Relaxed crystal structures

CuBe2AlTe4 (Pmn21), relaxed in r2SCAN+rVV10:
{"group": "Pmn2_1", "cell": {"a": 8.205, "b": 7.11, "c": 6.789}, "sites": [["Be", "4b", 0.2501, 0.3382, 0], ["Cu", "2a", 0, 0.8356, 0.0057], ["Al", "2a", 0, 0.1711, 0.5011], ["Te", "4b", 0.2563, 0.3437, 0.3632], ["Te", "2a", 0, 0.8204, 0.3808], ["Te", "2a", 0, 0.1777, 0.8887]]}

Be3AlAsTe3 (P3m1), relaxed in r2SCAN+rVV10:
{"group": "P3m1", "cell": {"a": 3.987, "c": 13.152}, "sites": [["Al", "1b", "1/3", "2/3", 0], ["Te", "1b", "1/3", "2/3", 0.2054], ["Be", "1c", "2/3", "1/3", 0.2691], ["Te", "1c", "2/3", "1/3", 0.4544], ["Be", "1b", "1/3", "2/3", 0.5184], ["Te", "1b", "1/3", "2/3", 0.7035], ["Be", "1c", "2/3", "1/3", 0.7694], ["As", "1c", "2/3", "1/3", 0.9415]]}
